Relaxed structures from a DFT study of the aqueous cleavage of the Si-H bond of SiH(SiH3)2-H (a cluster model of silicon) by NH3; 3 further explicit waters

They can include metastable forms and fragments. Learned potentials proposed many of the starting structures.

The reactants' complex (17 H, 1 N, 3 O and 3 Si atoms, singlet), relaxed in B3LYP-D4 in a continuum of water:
24
pbc="F F F"
Si 0.058 -2.644 -0.954
Si 1.516 -1.153 0.125
Si 2.532 0.268 -1.443
H 0.776 -0.363 1.142
N -2.422 -0.504 0.883
O 0.271 2.71 0.339
O -0.32 1.825 2.894
O -1.464 1.165 -1.057
H -0.744 -3.423 0.027
H -0.875 -1.904 -1.844
H 0.839 -3.598 -1.786
H 2.571 -1.932 0.832
H 3.36 1.31 -0.781
H 1.507 0.936 -2.285
H 3.414 -0.534 -2.333
H -1.808 0.506 -0.372
H -3.14 -0.006 1.415
H -1.698 -0.775 1.554
H 0.012 3.631 0.192
H -0.346 2.173 -0.225
H -0.037 0.899 2.884
H -0.104 2.154 1.989
H -2.854 -1.369 0.55
H -1.046 0.628 -1.747

The products' complex (17 H, 1 N, 3 O and 3 Si atoms, singlet), relaxed in B3LYP-D4 in a continuum of water:
24
pbc="F F F"
Si -1.162 -2.476 0.559
Si -1.734 -0.202 0.662
Si -0.455 0.905 2.291
H -0.074 -2.109 -2.976
N -1.412 0.549 -0.894
O 1.764 3.356 -0.019
O 2.887 -0.992 -0.04
O 1.311 0.918 -1.276
H -1.897 -3.172 -0.531
H 0.296 -2.658 0.334
H -1.52 -3.117 1.853
H -3.171 -0.116 1.064
H 0.991 0.616 2.112
H -0.652 2.378 2.206
H -0.866 0.45 3.646
H -1.766 0.043 -1.709
H 0.247 -1.587 -2.525
H -1.717 1.522 -0.975
H 0.933 3.573 0.429
H 1.588 2.497 -0.468
H 2.3 -0.337 -0.485
H 2.307 -1.744 0.153
H 0.327 0.744 -1.182
H 1.475 0.961 -2.23

An intermediate (17 H, 1 N, 3 O and 3 Si atoms, singlet), relaxed in B3LYP-D4 in a continuum of water:
24
pbc="F F F"
Si -3.422 0.38 0.359
Si -1.298 -0.614 0.453
Si 0.109 0.414 2.029
H 1.772 -1.326 -1.225
N -0.518 -0.434 -1.191
O 0.399 2.271 -1.491
O 1.928 -3.02 0.621
O 2.695 0.951 -0.794
H -3.274 1.83 0.074
H -4.241 -0.25 -0.708
H -4.096 0.203 1.671
H -1.389 -2.078 0.667
H 1.432 -0.253 2.095
H 0.284 1.845 1.681
H -0.562 0.311 3.351
H -1.063 -0.858 -1.953
H 0.502 -0.888 -1.222
H -0.359 0.57 -1.43
H 0.106 2.789 -0.726
H 1.281 1.904 -1.229
H 2.006 -2.496 1.432
H 1.869 -2.333 -0.106
H 2.385 0.008 -0.972
H 3.454 1.077 -1.383

A reactant or product on its own (9 H, 1 N and 3 Si atoms, singlet), relaxed in B3LYP-D4 in a continuum of water:
13
pbc="F F F"
N -1.2 1.541 0.052
Si -0.085 0.319 0.568
Si 1.892 0.543 -0.677
Si -1.054 -1.786 0.192
H -2.166 1.502 0.377
H -0.889 2.511 0.004
H 0.296 0.376 2.017
H 2.455 1.915 -0.546
H 1.645 0.284 -2.122
H 2.916 -0.425 -0.197
H -1.264 -2.026 -1.261
H -2.374 -1.894 0.871
H -0.171 -2.86 0.721
